Relaxed structures from a DFT study of Si substituting for Ni at the coincidence interface of NiAl(110) with O-terminated α-quartz SiO2(0001)

They can include metastable forms and reference structures, such as a clean host or a free molecule. Learned potentials proposed many of the starting structures, and made any amorphous part.

A periodic cell (Al92Ni91O96Si41), relaxed in r2SCAN with the first 54 atoms held:
320
Lattice="8.5906 0 0 0 20.2483 0 -0.2055 -1.1179 22.9978" pbc="T T T"
Al 0.323 1.729 0.011
Al 5.979 9.548 0.025
Al 0.394 13.598 -0.001
Ni 4.376 11.595 0.145
Ni 4.623 15.631 0.084
Ni 7.573 15.771 0.084
Al 6.074 5.73 0.183
Ni 1.766 19.882 0.2
Ni 4.412 19.917 0.238
Ni 7.407 20.069 0.189
Ni 7.306 3.6 0.286
Ni 2.131 4.267 0.263
Ni 1.568 7.398 0.301
Ni 7.726 11.599 0.334
Ni 4.506 3.777 0.377
Ni 7.671 7.635 0.387
Ni 3.167 9.546 0.438
Ni 1.755 11.624 0.533
O 2.204 10.683 20.132
Si 1.721 12.199 20.113
Si 6.151 -0.818 20.418
Si 1.805 7.101 20.401
Si 5.924 9.851 20.381
Si 6.051 14.707 20.443
Si 1.688 17.089 20.406
Si 5.831 4.633 20.533
Si 1.35 2.234 20.606
O 5.475 0.411 21.19
O 1.165 8.38 21.202
O 6.087 8.532 21.294
O 2.344 15.921 21.348
O 1.01 3.581 21.419
O 5.422 11.062 21.354
O 6.557 13.489 21.383
O 5.229 15.69 21.448
O 6.41 18.176 21.432
O 2.326 6.003 21.451
Al 2.36 9.73 21.535
O 0.728 17.831 21.503
O 6.87 3.853 21.569
O 1.46 12.817 21.64
O 1.416 0.973 21.668
O 4.889 5.296 21.715
Al -0.101 4.444 22.546
Al 3.287 5 22.596
Al 5.874 12.322 22.563
Al 5.809 16.915 22.613
Al 5.644 0.659 22.918
Al 0.334 8.46 22.94
Al 3.006 16.685 22.894
Al 0.069 16.781 22.876
Al 2.833 0.674 22.972
Al 2.891 12.56 22.989
Ni 1.487 14.754 22.977
Ni 4.694 13.734 1.827
Ni 4.659 17.794 1.837
Ni 7.371 17.819 1.77
Ni 7.424 13.736 1.926
Al 3.173 15.751 1.94
Ni 1.734 17.773 1.903
Ni 7.423 1.654 2.012
Al 0.363 3.654 2.035
Ni 7.484 9.665 2.043
Al 0.323 15.74 1.97
Al 6.057 15.763 1.978
Al 0.266 19.825 2.046
Ni 1.719 1.556 2.062
Ni 4.562 1.613 2.075
Ni 4.495 5.674 2.065
Ni 7.561 5.651 2.061
Al 6.019 7.649 2.089
Al 3.199 7.736 2.059
Al 6.045 11.712 2.059
Ni 1.757 13.715 2.091
Al 3.123 19.816 2.123
Al 5.999 19.868 2.061
Al 6.002 3.662 2.202
Ni 1.765 5.704 2.18
Ni 4.724 9.707 2.181
Al 3.266 11.689 2.245
Al 3.111 3.595 2.251
Al 0.366 7.699 2.271
Ni 1.689 9.72 2.306
Al 0.286 11.723 2.313
Al 0.265 17.773 3.917
Al 3.181 17.778 3.941
Al 6.025 13.758 4.043
Ni 1.75 15.756 3.951
Ni 4.614 15.778 3.979
Ni 7.449 15.758 4.007
Al 6.03 17.794 3.963
Al 0.278 1.595 4.091
Al 3.133 1.587 4.137
Al 6.03 1.597 4.109
Ni 7.495 3.625 4.125
Al 0.32 5.649 4.142
Al 6.041 5.639 4.094
Ni 7.451 7.649 4.146
Ni 4.624 7.657 4.077
Al 6.078 9.694 4.134
Al 0.298 13.761 4.106
Al 3.213 13.751 4.078
Ni 1.682 19.813 4.074
Ni 4.594 19.811 4.067
Ni 7.452 19.811 4.066
Ni 1.676 3.623 4.184
Ni 4.585 3.615 4.162
Al 3.156 5.652 4.167
Ni 1.784 7.689 4.176
Al 0.289 9.706 4.202
Al 3.208 9.699 4.193
Ni 1.773 11.719 4.231
Ni 4.662 11.719 4.197
Ni 7.423 11.752 4.209
Ni 1.715 17.802 5.884
Al 0.352 15.76 6.04
Al 3.13 15.768 6.033
Al 6.02 15.775 6.047
Ni 4.56 17.81 6.003
Ni 7.482 17.768 5.979
Ni 4.595 1.609 6.14
Ni 4.646 5.622 6.11
Ni 7.489 5.607 6.127
Al 3.25 7.677 6.12
Ni 7.466 9.769 6.138
Al 0.287 19.815 6.113
Al 3.125 19.831 6.081
Al 6.025 19.817 6.083
Ni 1.668 1.593 6.179
Ni 7.475 1.575 6.176
Al 0.299 3.626 6.226
Al 3.115 3.63 6.158
Al 6.058 3.579 6.167
Ni 1.679 5.7 6.199
Al 0.273 7.696 6.205
Al 6.093 7.663 6.185
Ni 1.704 9.714 6.221
Ni 4.683 9.695 6.158
Al 0.293 11.745 6.229
Al 3.206 11.723 6.197
Al 6.042 11.783 6.222
Ni 1.763 13.718 6.154
Ni 4.603 13.765 6.157
Ni 7.455 13.78 6.157
Ni 1.903 7.715 8.04
Ni 4.475 15.813 8.033
Ni 7.578 15.78 8.022
Al 0.343 17.789 7.955
Al 3.068 17.812 7.962
Al 6.024 17.775 7.964
Al 3.127 1.581 8.1
Ni 4.497 3.581 8.146
Al 6.016 5.504 8.07
Al 3.188 5.656 8.098
Al 3.242 9.71 8.11
Al 6.027 9.811 8.133
Al 0.35 13.746 8.14
Ni 4.538 19.8 8.06
Ni 7.458 19.808 8.136
Ni 1.705 -0.4 8.231
Al 6.033 1.546 8.165
Al 0.271 1.596 8.245
Ni 4.702 7.667 8.168
Al 0.202 9.649 8.234
Ni 1.771 11.734 8.223
Al 3.197 13.746 8.197
Al 5.956 13.852 8.238
Ni 1.716 3.651 8.292
Ni 7.573 3.653 8.315
Al 0.243 5.767 8.281
Ni 4.613 11.753 8.261
Ni 7.406 11.779 8.336
Ni 1.766 15.725 8.284
Si 6.954 7.627 8.984
Ni 6.069 15.849 9.847
Ni 4.545 17.768 9.763
Ni 7.458 17.848 9.796
Ni 0.389 7.692 9.896
Ni 1.784 9.795 9.944
Ni 7.498 13.806 9.933
Ni 4.528 1.597 10.003
Ni 1.858 5.654 9.975
Ni 4.625 5.757 9.989
Ni 4.62 9.656 10.035
Ni 1.662 17.821 9.956
Ni 1.829 1.596 10.059
Al 5.936 3.619 10.076
Ni 1.756 13.668 10.094
Ni 7.364 1.671 10.154
Ni 7.163 5.766 10.228
Ni 7.183 9.448 10.223
Ni 5.907 19.748 10.173
Al 0.116 -0.371 10.34
Al 3.026 7.731 10.332
Al 0.289 11.716 10.313
Al 3.24 11.652 10.338
Al 0.22 15.874 10.314
Al 3.285 -0.496 10.446
Al 3.267 15.832 10.35
Al 0.365 3.636 10.538
Al 3.236 3.685 10.497
Al 6.003 11.734 10.564
Al 5.625 7.762 11.145
O 4.53 12.368 11.624
O 7.582 11.388 11.701
O 3.125 14.565 11.651
Al 5.991 17.527 11.66
Al 1.021 8.683 11.885
O 0.165 15.345 12.018
Al 5.508 0.946 12.081
O 0.567 4.205 12.227
Al 1.339 18.37 12.179
O 0.306 -0.411 12.312
O 3.592 4.16 12.292
Al 5.218 5.317 12.318
O 2.631 8.048 12.348
O 7.008 5.625 12.41
O 2.892 19.21 12.537
O 7.108 1.462 12.599
Si 3.897 13.526 12.649
O 4.599 17.178 12.687
O 4.983 7.074 12.832
O 7.217 17.394 12.894
O 4.49 1.776 13.225
Si 8.331 5.152 13.219
O 0.325 9.539 13.181
Si 8.02 10.855 13.218
Si 8.182 16.186 13.235
Si 8.257 0.672 13.372
Si 4.005 18.436 13.435
Si 3.725 7.862 13.521
O 5.079 14.274 13.494
Si 3.959 3.207 13.563
O 2.88 12.729 13.673
O 0.971 17.234 13.679
O 5.209 19.526 13.737
O 0.761 1.709 13.947
O 0.597 6.418 13.854
O 0.291 12.055 13.898
O 5.197 4.292 13.991
O 6.641 10.499 13.962
O 4.317 9.243 14.106
O 7.526 15.185 14.337
O 7.621 -0.145 14.639
O 7.758 4.393 14.567
O 2.869 3.105 14.735
O 3.073 6.945 14.674
Si 1.706 12.206 14.694
Si 6.055 14.591 14.766
O 3.277 17.934 14.799
Si 5.647 9.684 14.925
Si 6.138 -0.591 15.092
Si 1.516 6.824 15.149
Si 1.803 17.383 15.13
Si 1.686 2.095 15.208
Si 6.302 4.39 15.238
O 1.996 10.781 15.429
O 6.223 13.187 15.543
O 6.319 8.354 15.575
O 1.718 15.907 15.69
O 2.2 0.687 15.81
O 1.102 8.26 15.787
O 5.425 15.684 15.788
O 6.135 18.244 15.834
O 1.53 13.303 15.864
O 5.449 0.534 16.011
O 5.928 5.754 15.997
O 6.093 3.097 16.14
O 5.246 10.722 16.076
O 1.132 18.475 16.091
O 1.486 5.633 16.229
O 0.954 2.951 16.371
Si 1.565 9.649 16.524
Si 6.093 7.207 16.697
Si 5.72 12.143 16.673
Si 1.57 14.663 16.708
Si 5.747 16.959 16.737
Si 1.694 -0.442 16.852
Si 5.637 1.797 16.984
Si 1.233 4.339 17.158
O 2.854 9.31 17.436
O 4.396 12.676 17.409
O 0.35 10.204 17.454
O 0.191 14.791 17.541
O 7.407 7.104 17.642
O 4.773 7.523 17.563
O 4.4 17.227 17.599
O 0.445 0.116 17.682
O 4.221 2.139 17.681
O 6.946 11.931 17.68
O 2.869 14.761 17.657
O 7.044 16.732 17.678
O 2.967 -0.811 17.755
O -0.145 4.636 17.967
O 6.762 1.458 18.067
O 2.553 4.168 18.107
Si 3.865 8.553 18.433
Si 8.066 11.108 18.491
Si 3.836 13.753 18.459
Si 8.137 15.903 18.528
Si 3.868 18.396 18.596
Si 7.943 5.998 18.695
Si 8.038 0.768 18.756
Si 3.605 3.131 18.792
O 0.801 16.759 19.088
O 4.816 9.598 19.207
O 0.39 12.256 19.202
O 5.108 14.435 19.16
O 5.207 19.073 19.154
O 0.204 1.965 19.522
O 4.865 3.858 19.511
O 0.641 6.554 19.452
O 3.036 7.68 19.525
O 7.33 10.205 19.615
O 2.929 13.108 19.6
O 6.718 5.668 19.693
O 7.588 -0.385 19.782
O 7.419 15.318 19.837
O 2.964 17.905 19.835
O 2.798 2.286 19.898

A periodic cell (Al92Ni92O96Si40), relaxed in r2SCAN with the first 54 atoms held:
320
Lattice="8.5906 0 0 0 20.2483 0 -0.2055 -1.1179 22.9978" pbc="T T T"
Al 0.323 1.729 0.011
Al 5.979 9.548 0.025
Al 0.394 13.598 -0.001
Ni 4.376 11.595 0.145
Ni 4.623 15.631 0.084
Ni 7.573 15.771 0.084
Al 6.074 5.73 0.183
Ni 1.766 19.882 0.2
Ni 4.412 19.917 0.238
Ni 7.407 20.069 0.189
Ni 7.306 3.6 0.286
Ni 2.131 4.267 0.263
Ni 1.568 7.398 0.301
Ni 7.726 11.599 0.334
Ni 4.506 3.777 0.377
Ni 7.671 7.635 0.387
Ni 3.167 9.546 0.438
Ni 1.755 11.624 0.533
O 2.204 10.683 20.132
Si 1.721 12.199 20.113
Si 6.151 -0.818 20.418
Si 1.805 7.101 20.401
Si 5.924 9.851 20.381
Si 6.051 14.707 20.443
Si 1.688 17.089 20.406
Si 5.831 4.633 20.533
Si 1.35 2.234 20.606
O 5.475 0.411 21.19
O 1.165 8.38 21.202
O 6.087 8.532 21.294
O 2.344 15.921 21.348
O 1.01 3.581 21.419
O 5.422 11.062 21.354
O 6.557 13.489 21.383
O 5.229 15.69 21.448
O 6.41 18.176 21.432
O 2.326 6.003 21.451
Al 2.36 9.73 21.535
O 0.728 17.831 21.503
O 6.87 3.853 21.569
O 1.46 12.817 21.64
O 1.416 0.973 21.668
O 4.889 5.296 21.715
Al -0.101 4.444 22.546
Al 3.287 5 22.596
Al 5.874 12.322 22.563
Al 5.809 16.915 22.613
Al 5.644 0.659 22.918
Al 0.334 8.46 22.94
Al 3.006 16.685 22.894
Al 0.069 16.781 22.876
Al 2.833 0.674 22.972
Al 2.891 12.56 22.989
Ni 1.487 14.754 22.977
Ni 4.698 13.733 1.824
Ni 4.661 17.791 1.837
Ni 7.375 17.812 1.773
Ni 7.427 13.738 1.92
Al 3.175 15.746 1.942
Ni 1.738 17.77 1.903
Ni 7.423 1.648 2.009
Al 0.362 3.653 2.037
Al 3.2 7.733 2.05
Al 0.328 15.737 1.968
Al 6.058 15.76 1.976
Al 0.269 19.821 2.047
Ni 1.72 1.556 2.066
Ni 4.568 1.608 2.078
Ni 4.497 5.671 2.066
Ni 7.556 5.652 2.066
Al 6.008 7.648 2.08
Ni 7.482 9.662 2.051
Al 6.047 11.711 2.063
Ni 1.758 13.709 2.096
Al 3.126 19.814 2.125
Al 6.003 19.863 2.063
Al 6.003 3.658 2.204
Ni 1.769 5.7 2.183
Ni 4.724 9.709 2.181
Al 3.27 11.689 2.247
Al 3.116 3.59 2.253
Al 0.373 7.696 2.263
Ni 1.689 9.72 2.305
Al 0.284 11.72 2.315
Al 0.271 17.768 3.919
Al 3.187 17.772 3.942
Al 6.033 13.749 4.045
Ni 1.753 15.748 3.955
Ni 4.622 15.771 3.981
Ni 7.456 15.754 3.999
Al 6.037 17.789 3.964
Al 0.28 1.591 4.097
Al 3.14 1.58 4.141
Al 6.037 1.593 4.115
Ni 7.495 3.619 4.12
Al 0.319 5.642 4.144
Al 6.035 5.632 4.107
Ni 4.608 7.649 4.071
Ni 7.443 7.645 4.098
Al 6.069 9.686 4.145
Al 3.22 13.745 4.079
Al 0.299 13.75 4.11
Ni 1.687 19.808 4.077
Ni 4.601 19.805 4.069
Ni 7.458 19.809 4.068
Ni 1.683 3.611 4.184
Ni 4.593 3.608 4.173
Al 3.164 5.639 4.167
Ni 1.802 7.68 4.161
Al 0.288 9.698 4.206
Al 3.217 9.694 4.185
Ni 1.777 11.715 4.231
Ni 4.668 11.713 4.209
Ni 7.422 11.745 4.211
Ni 1.722 17.792 5.885
Al 0.358 15.745 6.042
Al 3.14 15.754 6.033
Al 6.034 15.76 6.048
Ni 4.573 17.797 6.003
Ni 7.49 17.758 5.981
Ni 4.609 1.607 6.148
Ni 7.491 5.642 6.144
Al 6.029 7.641 6.115
Al 0.312 7.674 6.146
Al 3.205 7.66 6.144
Al 0.294 19.808 6.116
Al 3.136 19.823 6.083
Al 6.035 19.809 6.085
Ni 1.679 1.584 6.19
Ni 7.482 1.579 6.188
Al 0.302 3.623 6.222
Al 3.123 3.609 6.172
Al 6.071 3.598 6.184
Ni 4.614 5.599 6.153
Ni 1.713 5.665 6.185
Ni 1.755 9.71 6.197
Ni 4.645 9.682 6.193
Ni 7.457 9.684 6.155
Al 0.293 11.721 6.23
Al 3.216 11.716 6.207
Al 6.058 11.739 6.239
Ni 1.77 13.706 6.154
Ni 4.62 13.746 6.155
Ni 7.463 13.75 6.169
Ni 4.489 15.792 8.03
Ni 7.593 15.764 8.026
Al 0.358 17.774 7.955
Al 3.081 17.796 7.956
Al 6.034 17.761 7.969
Al 3.151 1.579 8.112
Ni 4.543 3.595 8.146
Al 3.164 5.638 8.139
Al 6.082 5.616 8.112
Ni 1.803 7.692 8.114
Ni 4.615 7.654 8.144
Ni 7.422 7.659 8.097
Ni 4.548 19.786 8.059
Ni 7.47 19.791 8.138
Al 6.044 1.527 8.17
Al 0.287 5.691 8.242
Al 0.278 9.691 8.154
Al 3.217 9.685 8.16
Al 6.074 9.696 8.15
Ni 1.798 11.725 8.234
Al 0.363 13.724 8.152
Al 3.219 13.725 8.196
Al 5.968 13.832 8.243
Ni 1.722 19.836 8.229
Al 0.281 1.579 8.252
Ni 1.723 3.624 8.312
Ni 7.55 3.608 8.285
Ni 4.64 11.71 8.258
Ni 1.781 15.706 8.283
Ni 7.394 11.768 8.37
Ni 6.079 15.842 9.846
Ni 4.545 17.751 9.765
Ni 7.478 17.832 9.795
Ni 7.51 13.82 9.944
Ni 4.558 1.58 10.006
Ni 1.8 5.66 10.024
Ni 4.664 5.704 9.964
Ni 0.317 7.647 10.015
Ni 1.716 9.741 9.983
Ni 4.695 9.66 10.008
Ni 1.683 17.808 9.954
Ni 1.837 1.583 10.062
Al 5.965 3.608 10.083
Ni 7.472 9.604 10.056
Ni 1.787 13.652 10.098
Ni 7.375 1.647 10.171
Ni 7.38 5.615 10.155
Al 6.086 7.676 10.221
Ni 5.918 19.722 10.173
Al 0.136 -0.389 10.341
Al 3.253 11.621 10.341
Al 0.305 11.734 10.348
Al 0.247 15.867 10.317
Al 3.299 -0.505 10.444
Al 3.155 7.695 10.4
Al 3.288 15.808 10.35
Al 3.247 3.665 10.493
Al 0.388 3.596 10.6
Al 6.051 11.719 10.603
O 4.554 12.347 11.627
O 3.149 14.541 11.652
Al 6.008 17.514 11.659
O 7.608 11.463 11.764
Al 1.041 8.532 11.977
O 0.187 15.338 12.02
Al 5.521 0.883 12.103
Al 1.36 18.359 12.178
O 0.326 -0.425 12.313
O 3.624 4.139 12.252
O 0.645 4.208 12.277
Al 5.278 5.406 12.298
O 7.078 5.596 12.306
O 2.755 8.029 12.285
O 2.915 19.203 12.528
O 7.12 1.438 12.593
Si 3.931 13.511 12.654
O 4.62 17.172 12.694
O 7.24 17.385 12.888
O 4.963 6.885 13.113
O 4.472 1.742 13.185
Si 8.363 5.191 13.199
O 0.427 9.575 13.172
Si 8.089 10.868 13.244
Si 8.205 16.18 13.237
Si 8.28 0.664 13.37
Si 4.025 18.434 13.433
Si 3.997 3.197 13.523
Si 3.795 7.843 13.546
O 5.119 14.272 13.478
O 2.933 12.723 13.699
O 0.994 17.23 13.679
O 5.235 19.529 13.72
O 0.593 6.517 13.804
O 0.783 1.705 13.933
O 0.348 12.075 13.925
O 5.264 4.222 13.951
O 4.389 9.276 14.025
O 6.738 10.486 14.015
O 7.552 15.186 14.345
O 7.64 -0.146 14.64
O 7.781 4.485 14.568
O 2.906 3.107 14.704
Si 1.756 12.21 14.723
O 2.977 7.16 14.757
Si 6.077 14.592 14.764
O 3.295 17.946 14.799
Si 5.679 9.681 14.912
Si 6.154 -0.581 15.091
Si 1.819 17.396 15.134
Si 1.715 2.114 15.184
Si 6.315 4.396 15.22
Si 1.442 6.915 15.167
O 2.024 10.783 15.462
O 6.237 13.194 15.549
O 6.303 8.346 15.595
O 1.733 15.927 15.708
O 2.214 0.71 15.814
O 0.956 8.309 15.846
O 5.435 15.694 15.771
O 6.137 18.256 15.833
O 1.579 13.318 15.883
O 5.458 0.552 15.992
O 5.888 5.729 16.007
O 6.168 3.095 16.131
O 5.254 10.727 16.057
O 1.144 18.5 16.079
O 1.433 5.673 16.195
O 0.973 2.983 16.331
Si 1.54 9.666 16.552
Si 6.072 7.187 16.696
Si 5.713 12.145 16.668
Si 1.586 14.679 16.722
Si 5.751 16.964 16.73
Si 1.705 -0.421 16.849
Si 5.657 1.815 16.97
Si 1.235 4.37 17.126
O 2.826 9.279 17.447
O 4.38 12.69 17.384
O 0.351 10.268 17.479
O 0.197 14.794 17.54
O 7.391 7.082 17.636
O 4.763 7.506 17.58
O 4.403 17.231 17.592
O 0.457 0.129 17.686
O 4.238 2.176 17.652
O 6.914 11.953 17.712
O 2.873 14.787 17.685
O 7.047 16.733 17.672
O 2.975 -0.804 17.752
O -0.131 4.631 17.969
O 6.755 1.441 18.07
O 2.566 4.201 18.066
Si 3.862 8.546 18.437
Si 8.049 11.142 18.513
Si 3.837 13.753 18.457
Si 8.136 15.905 18.526
Si 3.869 18.397 18.592
Si 7.946 5.992 18.691
Si 8.037 0.766 18.759
Si 3.602 3.155 18.766
O 0.798 16.762 19.09
O 4.817 9.599 19.203
O 0.373 12.284 19.232
O 5.113 14.424 19.161
O 5.207 19.069 19.156
O 0.644 6.563 19.443
O 0.187 1.962 19.54
O 4.856 3.869 19.512
O 3.048 7.686 19.55
O 7.331 10.216 19.631
O 2.933 13.099 19.596
O 6.731 5.661 19.701
O 7.589 -0.394 19.781
O 7.416 15.322 19.836
O 2.962 17.904 19.829
O 2.781 2.304 19.861

A slab (Al92Ni91O96Si41, net moment 1.9 μB), relaxed in r2SCAN with the first 54 atoms held:
320
Lattice="8.5906 0 0 0 20.2483 0 0 0 36.5" pbc="T T F"
Si 1.721 12.199 15.049
O 2.204 10.683 15.067
Si 1.805 7.101 15.336
Si 5.924 9.851 15.316
Si 1.688 17.089 15.341
Si 6.051 14.707 15.378
Si 6.151 19.43 15.353
Si 1.35 2.234 15.541
Si 5.831 4.633 15.468
O 5.475 0.411 16.125
O 1.165 8.38 16.137
O 6.087 8.532 16.229
O 5.422 11.062 16.289
O 6.557 13.489 16.318
O 2.344 15.921 16.283
O 1.01 3.581 16.354
O 2.326 6.003 16.386
O 5.229 15.69 16.383
O 0.728 17.831 16.438
O 6.41 18.176 16.367
O 6.87 3.853 16.504
Al 2.36 9.73 16.47
O 1.416 0.973 16.603
O 4.889 5.296 16.65
O 1.46 12.817 16.575
Al 8.49 4.444 17.481
Al 3.287 5 17.531
Al 5.874 12.322 17.498
Al 5.809 16.915 17.548
Al 3.006 16.685 17.829
Al 0.069 16.781 17.811
Al 0.117 0.612 17.944
Al 2.833 0.674 17.907
Al 5.644 0.659 17.853
Al 0.334 8.46 17.875
Al 0.188 12.48 17.932
Al 2.891 12.56 17.924
Ni 1.487 14.754 17.912
Al 5.774 8.43 17.958
Ni 4.417 14.513 18.017
Ni 7.367 14.653 18.017
Al 5.869 4.613 18.116
Ni 4.17 10.477 18.078
Ni 1.561 18.764 18.133
Ni 7.201 18.951 18.122
Ni 7.101 2.482 18.219
Ni 1.925 3.15 18.195
Ni 1.363 6.28 18.234
Ni 4.206 18.799 18.171
Ni 4.3 2.659 18.31
Ni 7.466 6.517 18.319
Ni 7.521 10.481 18.267
Ni 2.962 8.428 18.371
Ni 1.549 10.507 18.466
O 3.62 18.617 6.502
O 4.513 12.819 6.593
O 8.093 16.005 6.606
O 0.29 10.149 6.72
O 0.008 0.393 6.843
O 4.614 2.854 6.846
O 8.557 5.291 6.85
O 4.349 7.269 6.87
O 5.25 11.877 7.676
O 0.922 4.362 7.766
O 5.014 16.923 7.788
O 0.911 19.724 7.815
O 5.273 1.83 7.907
O 0.964 9.304 7.918
Si 3.85 18.122 8.016
O 5.217 6.63 8.07
Si 4.049 12.87 8.143
Si 7.527 16.323 8.05
Si 8.335 10.337 8.232
O 6.292 17.475 8.171
Si 8.287 0.368 8.429
Si 4.067 2.82 8.366
Si 8.296 5.2 8.44
Si 3.971 7.627 8.402
O 2.628 12.287 8.579
O 6.916 9.771 8.678
O 6.962 14.954 8.742
O 2.58 17.402 8.698
O 2.621 2.279 8.757
O 7.056 4.423 9.072
O 2.668 7.041 9.104
O 4.365 9.041 9.066
O 0.115 11.644 9.105
O 4.423 14.099 9.107
O 8.553 17.044 9.09
O 4.404 19.228 9.07
O 7.016 19.919 9.058
O 0.129 1.6 9.385
O 4.447 3.979 9.425
O 0.092 6.423 9.421
Si 5.734 9.573 9.749
Si 1.528 12.128 9.747
Si 5.807 14.618 9.796
Si 1.383 17.335 9.763
Si 5.695 19.638 9.929
Si 1.565 2.074 9.953
Si 5.845 4.386 10.131
Si 1.427 6.998 10.13
O 5.403 10.953 10.513
O 1.347 13.518 10.525
O 1.288 18.725 10.611
O 5.352 0.792 10.682
O 1.101 8.476 10.689
O 5.47 15.913 10.69
O 1.327 3.46 10.762
O 5.669 5.838 10.816
O 6.234 8.461 10.814
O 2.006 10.986 10.79
O 6.307 13.432 10.78
O 1.713 16.149 10.815
O 2.147 0.959 10.963
O 5.999 18.515 11.058
O 6.157 3.275 11.268
O 1.823 5.998 11.355
Si 1.654 9.666 11.635
Si 5.829 12.111 11.556
Si 1.589 14.736 11.551
Si 6.063 7.13 11.69
Si 5.788 17.074 11.747
Si 1.778 19.813 11.689
Si 5.725 1.824 11.849
Si 1.515 4.524 11.953
O 3.014 9.156 12.33
O 2.978 14.537 12.372
O 7.461 6.893 12.469
O 7.064 11.631 12.46
O 4.531 12.422 12.476
O 0.285 14.746 12.534
O 3.07 19.315 12.512
O 7.15 16.767 12.577
O 4.382 2.006 12.743
O 0.517 10.003 12.728
O 4.487 17.105 12.73
O 0.581 20.116 12.73
O 6.929 1.279 12.766
O 0.125 4.592 12.814
O 4.872 7.338 12.763
O 2.749 4.112 12.925
Si 3.886 13.626 13.338
Si 3.948 8.472 13.431
Si 8.174 15.881 13.443
Si 8.122 11.023 13.493
Si 3.876 18.368 13.533
Si 8.121 0.66 13.641
Si 8.047 5.869 13.561
Si 3.683 3.058 13.719
O 0.822 16.733 14.042
O 4.851 9.607 14.132
O 5.102 14.361 14.114
O 5.176 19.107 14.118
O 0.359 12.251 14.18
O 0.23 1.899 14.435
O 0.664 6.548 14.374
O 4.873 3.827 14.5
O 2.901 13.115 14.5
O 6.825 5.526 14.576
O 3.068 7.731 14.57
O 7.354 10.218 14.66
O 7.588 19.859 14.744
O 2.796 2.309 14.84
O 7.402 15.331 14.755
O 2.925 17.975 14.787
Ni 7.178 16.69 19.725
Ni 4.481 12.614 19.769
Ni 7.213 12.615 19.827
Ni 4.453 16.68 19.782
Ni 7.223 0.532 19.925
Al 0.12 14.623 19.905
Al 2.967 14.638 19.876
Al 5.849 14.646 19.906
Ni 1.526 16.65 19.852
Ni 1.518 0.44 19.982
Ni 4.358 0.492 19.99
Al 0.157 2.542 19.96
Ni 7.335 4.529 20.028
Ni 4.302 4.556 20.022
Al 5.811 6.529 20.041
Al 2.989 6.612 20.008
Ni 7.272 8.548 19.995
Al 5.837 10.589 19.979
Ni 1.553 12.593 20.016
Al 0.066 18.698 19.985
Al 5.801 18.742 19.991
Al 5.795 2.545 20.129
Ni 1.557 4.577 20.142
Ni 4.519 8.582 20.125
Al 2.918 18.688 20.057
Al 2.915 2.482 20.176
Al 0.155 6.57 20.218
Ni 1.476 8.592 20.246
Al 0.077 10.596 20.236
Al 3.059 10.557 20.166
Ni 1.548 14.635 21.892
Ni 4.412 14.663 21.909
Ni 7.248 14.652 21.927
Al 0.082 16.656 21.911
Al 2.967 16.657 21.92
Al 5.833 16.678 21.916
Al 0.081 0.478 21.995
Al 2.942 0.464 22.042
Al 5.824 0.477 22.013
Ni 7.282 2.498 22.031
Al 0.084 12.643 22.009
Al 3.015 12.637 21.99
Al 5.821 12.64 21.95
Ni 1.488 18.683 22.016
Ni 4.397 18.682 21.993
Ni 7.255 18.697 22.003
Ni 1.482 2.506 22.084
Ni 4.389 2.498 22.094
Al 0.101 4.531 22.117
Al 2.966 4.535 22.126
Al 5.827 4.522 22.076
Ni 4.408 6.543 22.054
Ni 7.228 6.523 22.096
Ni 1.586 6.56 22.14
Al 2.998 8.571 22.13
Al 5.864 8.563 22.103
Ni 1.57 10.608 22.132
Ni 4.454 10.597 22.099
Ni 7.204 10.625 22.104
Al 0.073 8.573 22.155
Ni 1.506 0.505 24.037
Ni 4.399 0.485 24.03
Ni 7.259 0.482 24.034
Ni 1.565 12.617 24.027
Ni 7.231 12.64 24.026
Al 0.112 14.649 23.96
Al 2.975 14.654 23.97
Al 5.819 14.668 23.954
Ni 1.537 16.66 23.971
Ni 4.384 16.694 23.983
Ni 7.262 16.675 23.991
Al 0.112 18.696 24.024
Al 2.931 18.7 24.005
Al 5.826 18.705 24.005
Al 0.085 2.52 24.101
Al 2.951 2.51 24.092
Al 5.839 2.494 24.098
Ni 4.415 4.503 24.142
Ni 1.527 4.553 24.149
Al 2.996 6.547 24.149
Al 5.818 6.543 24.142
Al 0.096 6.555 24.129
Ni 4.417 8.569 24.128
Al 0.096 10.607 24.095
Al 2.984 10.601 24.102
Al 5.832 10.604 24.112
Ni 4.404 12.63 24.065
Ni 7.249 4.534 24.165
Ni 1.536 8.578 24.159
Ni 7.258 8.58 24.153
Ni 4.315 18.727 25.948
Al 2.934 0.48 26.037
Al 0.093 12.64 25.997
Ni 1.551 14.642 25.985
Ni 4.423 14.674 25.999
Ni 7.24 14.669 25.968
Al 0.136 16.657 26.009
Al 5.799 16.728 26.006
Ni 7.32 18.695 25.979
Al 5.829 0.424 26.082
Al 0.119 0.478 26.056
Ni 1.53 2.509 26.096
Ni 4.393 2.481 26.115
Ni 7.258 2.496 26.116
Ni 1.56 6.56 26.127
Ni 7.242 6.556 26.138
Al 2.981 8.583 26.138
Al 5.816 8.583 26.141
Ni 1.524 10.601 26.098
Ni 4.396 10.599 26.087
Ni 7.264 10.613 26.105
Al 3 12.628 26.117
Al 5.791 12.624 26.098
Al 2.974 16.66 26.067
Ni 1.545 18.676 26.101
Al 0.104 4.548 26.186
Al 2.97 4.519 26.15
Al 5.817 4.522 26.188
Ni 4.395 6.554 26.209
Al 0.101 8.552 26.184
Ni 1.464 12.632 27.927
Ni 7.27 12.672 27.936
Ni 7.252 16.524 27.93
Ni 5.777 18.585 27.865
Ni 1.569 0.42 27.992
Ni 4.332 0.474 27.995
Ni 7.291 0.494 28
Si 5.898 14.549 27.958
Ni 1.561 4.471 28.071
Ni 0.113 6.468 28.109
Ni 1.562 8.634 28.091
Ni 4.38 8.662 28.072
Ni 7.238 8.66 28.091
Al 5.83 10.655 28.15
Al 0.126 14.594 28.089
Al 2.929 14.592 28.094
Ni 4.521 16.381 28.078
Ni 1.483 16.698 28.087
Al 3.117 18.599 28.145
Al 0.01 18.73 28.091
Al 5.816 2.443 28.169
Al 0.123 2.454 28.217
Al 2.959 2.477 28.232
Ni 7.254 4.476 28.155
Ni 4.358 4.568 28.167
Al 5.905 6.647 28.227
Al 0.093 10.669 28.209
Al 2.944 10.672 28.161
Al 2.869 6.581 28.272
Al 5.822 20.008 29.682
Al 0.091 7.997 29.793
Al 5.987 17.292 29.842
Al 8.582 16.705 29.944
Al 5.824 4.538 29.993
